Relaxed structures: Pnma NdBO3(011) on P63/mmc MoSe2(0001)

1 cell of NdBO3(011) on 6 of MoSe2(0001), with [100] along [1-100]; the film is strained by +4.3% and +0.7% in the plane and −2.2% along its normal. The learned potential PET-MAD placed the film on the substrate, for up to three pairs of terminations. DFT then relaxed up to 6 Å on each side of the interface, with the rest of the substrate held and the rest of the film rigid, and the same atoms of each slab alone.

The interface (20 B, 24 Mo, 20 Nd, 60 O and 48 Se atoms), relaxed in r2SCAN+rVV10:
172
Lattice="0 5.733 0 -9.9299 0 0 0 0 60.48" pbc="T T F"
Se -8.27 0.955 7.402
Se -4.96 0.955 7.402
Se -1.65 0.955 7.402
Se -9.925 3.822 7.402
Se -6.615 3.822 7.402
Se -3.305 3.822 7.402
Mo -9.927 1.91 9.057
Mo -6.617 1.91 9.057
Mo -3.307 1.91 9.057
Mo -8.272 4.777 9.057
Mo -4.962 4.777 9.057
Mo -1.652 4.777 9.057
Se -8.273 0.954 10.706
Se -4.963 0.954 10.706
Se -1.653 0.954 10.706
Se -9.928 3.821 10.706
Se -6.617 3.821 10.706
Se -3.308 3.821 10.706
Se -6.62 1.911 13.991
Se -3.31 1.911 13.991
Se 0 1.911 13.991
Se -8.275 4.777 13.991
Se -4.965 4.777 13.991
Se -1.655 4.777 13.991
Mo -8.275 0.956 15.65
Mo -4.965 0.956 15.65
Mo -1.655 0.956 15.65
Mo -6.62 3.822 15.65
Mo -3.31 3.822 15.65
Mo 0 3.822 15.65
Se -6.62 1.911 17.309
Se -3.31 1.911 17.309
Se 0 1.911 17.309
Se -8.275 4.777 17.309
Se -4.965 4.777 17.309
Se -1.655 4.777 17.309
Se -8.275 0.956 20.554
Se -4.965 0.956 20.554
Se -1.655 0.956 20.554
Se -6.62 3.822 20.554
Se -3.31 3.822 20.554
Se 0 3.822 20.554
Mo -6.62 1.911 22.213
Mo -3.31 1.911 22.213
Mo 0 1.911 22.213
Mo -8.275 4.777 22.213
Mo -4.965 4.777 22.213
Mo -1.655 4.777 22.213
Se -8.275 0.956 23.872
Se -4.965 0.956 23.872
Se -1.655 0.956 23.872
Se -6.62 3.822 23.872
Se -3.31 3.822 23.872
Se 0 3.822 23.872
Se -6.647 1.922 27.179
Se -3.339 1.929 27.174
Se -0.03 1.923 27.178
Se -8.304 4.792 27.165
Se -4.99 4.788 27.181
Se -1.688 4.788 27.182
Mo -8.305 0.956 28.833
Mo -4.983 0.97 28.832
Mo -1.695 0.972 28.831
Mo -6.659 3.842 28.829
Mo -3.34 3.828 28.847
Mo -0.019 3.842 28.83
Se -6.652 1.928 30.475
Se -3.341 1.925 30.508
Se -0.027 1.93 30.477
Se -8.304 4.793 30.506
Se -5.007 4.783 30.49
Se -1.674 4.783 30.488
O -3.399 5.64 33.121
O -8.362 1.253 33.151
Nd -5.94 0.56 33.413
Nd -0.961 0.613 33.403
O -4.735 2.502 33.872
O -2.25 2.514 33.901
O -9.7 4.397 33.876
O -7.217 4.383 33.932
B -8.383 1.495 34.481
B -3.501 2.51 34.482
B -8.475 4.406 34.503
B -3.413 5.413 34.454
O -7.214 1.481 35.236
O -9.582 1.563 35.179
O -4.607 5.361 35.165
O -2.242 5.426 35.206
O -3.521 2.558 35.874
Nd -1.063 3.433 35.924
Nd -6.011 3.468 35.923
O -8.513 4.393 35.893
Nd -3.629 0.639 37.323
Nd -8.601 0.546 37.351
O -1.12 1.44 37.374
O -6.056 5.404 37.359
O -7.443 2.605 38.011
O -2.493 4.371 38.011
O -5.06 2.447 38.06
O -0.115 4.272 38.09
B -1.151 1.538 38.738
B -6.263 2.548 38.719
B -1.33 4.403 38.735
B -6.085 5.416 38.723
O -2.353 1.644 39.398
O -4.926 5.432 39.449
O -7.3 5.543 39.368
O -0.002 1.385 39.473
O -6.284 2.653 40.083
Nd -3.799 3.443 40.129
Nd -8.765 3.497 40.11
O -1.366 4.415 40.102
Nd -6.4 0.644 41.513
Nd -1.435 0.593 41.53
O -8.832 5.404 41.54
O -3.915 1.432 41.557
O -7.843 2.447 42.243
O -0.265 2.698 42.166
O -5.271 4.388 42.192
O -2.898 4.272 42.274
B -3.934 1.538 42.921
B -9.046 2.548 42.903
B -4.113 4.403 42.919
B -8.869 5.416 42.907
O -5.137 1.644 43.582
O -7.71 5.432 43.633
O -0.153 5.543 43.552
O -2.786 1.385 43.656
O -9.067 2.653 44.267
Nd -6.582 3.443 44.313
Nd -1.619 3.497 44.294
O -4.149 4.415 44.285
Nd -9.183 0.644 45.696
Nd -4.218 0.593 45.713
O -6.698 1.432 45.74
O -1.685 5.404 45.724
O -3.048 2.698 46.349
O -0.696 2.447 46.427
O -8.055 4.388 46.375
O -5.682 4.272 46.457
B -6.718 1.538 47.104
B -1.899 2.548 47.086
B -6.896 4.403 47.102
B -1.722 5.416 47.09
O -2.936 5.543 47.735
O -5.569 1.385 47.839
O -7.92 1.644 47.765
O -0.563 5.432 47.816
O -1.933 2.641 48.454
Nd -4.386 3.527 48.543
O -6.919 4.389 48.472
Nd -9.345 3.44 48.574
Nd -6.953 0.608 49.97
Nd -1.981 0.631 49.969
O -9.45 1.475 50.043
O -4.464 5.442 50.025
O -5.721 2.603 50.74
O -3.348 2.557 50.794
O -8.319 4.406 50.812
O -0.762 4.372 50.773
B -9.462 1.571 51.436
B -4.487 5.384 51.421
B -4.549 2.582 51.496
B -9.517 4.387 51.523
O -8.231 1.596 52.048
O -0.774 1.59 52.029
O -5.734 5.387 52.005
O -3.261 5.382 52.039
Nd -7.005 3.499 52.624
Nd -2.044 3.47 52.631
O -4.573 2.776 52.834
O -9.532 4.191 52.86

The strained slab of Pnma NdBO3(011) alone (20 B, 20 Nd and 60 O atoms), relaxed in r2SCAN+rVV10:
100
Lattice="0 5.733 0 -9.9299 0 0 0 0 33.6" pbc="T T F"
O -8.391 1.271 7.002
O -3.428 5.647 6.983
Nd -5.961 0.575 7.296
Nd -0.989 0.615 7.287
O -4.754 2.497 7.78
O -2.268 2.506 7.798
O -9.719 4.422 7.785
O -7.235 4.412 7.827
B -8.411 1.507 8.332
B -3.441 5.421 8.314
B -3.516 2.511 8.383
B -8.489 4.425 8.403
O -9.608 1.564 9.04
O -4.634 5.377 9.032
O -7.24 1.494 9.091
O -2.267 5.432 9.07
O -3.528 2.574 9.774
Nd -1.078 3.443 9.811
Nd -6.028 3.476 9.809
O -8.517 4.394 9.793
Nd -8.61 0.556 11.234
Nd -3.64 0.647 11.207
O -6.063 5.416 11.246
O -1.125 1.448 11.261
O -5.066 2.456 11.948
O -7.448 2.61 11.896
O -2.497 4.384 11.896
O -0.121 4.281 11.978
B -1.157 1.547 12.626
B -6.269 2.557 12.607
B -1.336 4.412 12.623
B -6.092 5.426 12.611
O -2.36 1.653 13.286
O -4.933 5.441 13.337
O -7.306 5.552 13.256
O -0.009 1.394 13.361
O -6.29 2.663 13.971
Nd -8.771 3.506 13.998
Nd -3.805 3.452 14.017
O -1.372 4.425 13.99
Nd -1.441 0.602 15.418
Nd -6.406 0.653 15.401
O -3.921 1.441 15.444
O -8.838 5.414 15.428
O -7.849 2.456 16.131
O -0.271 2.707 16.054
O -5.278 4.397 16.079
O -2.905 4.281 16.162
B -3.941 1.547 16.809
B -9.052 2.557 16.79
B -4.119 4.412 16.806
B -8.875 5.426 16.794
O -0.159 5.552 17.439
O -2.792 1.394 17.544
O -5.143 1.653 17.47
O -7.716 5.441 17.52
O -9.073 2.663 18.154
Nd -6.588 3.452 18.201
Nd -1.625 3.506 18.181
O -4.155 4.425 18.173
Nd -4.224 0.602 19.601
Nd -9.189 0.653 19.584
O -6.704 1.441 19.628
O -1.692 5.414 19.612
O -3.054 2.707 20.237
O -0.702 2.456 20.314
O -5.688 4.281 20.345
O -8.061 4.397 20.263
B -6.724 1.547 20.992
B -1.905 2.557 20.974
B -6.902 4.412 20.99
B -1.728 5.426 20.978
O -2.942 5.552 21.623
O -5.575 1.394 21.727
O -7.926 1.653 21.653
O -0.569 5.441 21.704
O -1.939 2.65 22.342
Nd -4.392 3.536 22.43
O -6.925 4.398 22.36
Nd -9.351 3.449 22.462
Nd -6.959 0.617 23.857
Nd -1.987 0.64 23.857
O -9.456 1.484 23.93
O -4.47 5.451 23.913
O -5.727 2.612 24.628
O -3.354 2.566 24.682
O -8.325 4.415 24.7
O -0.768 4.381 24.66
B -9.468 1.58 25.324
B -4.494 5.393 25.309
B -4.555 2.591 25.384
B -9.523 4.396 25.411
O -8.237 1.605 25.935
O -0.78 1.599 25.917
O -5.74 5.396 25.893
O -3.267 5.391 25.927
Nd -7.011 3.508 26.512
Nd -2.05 3.479 26.518
O -4.579 2.785 26.722
O -9.538 4.2 26.747
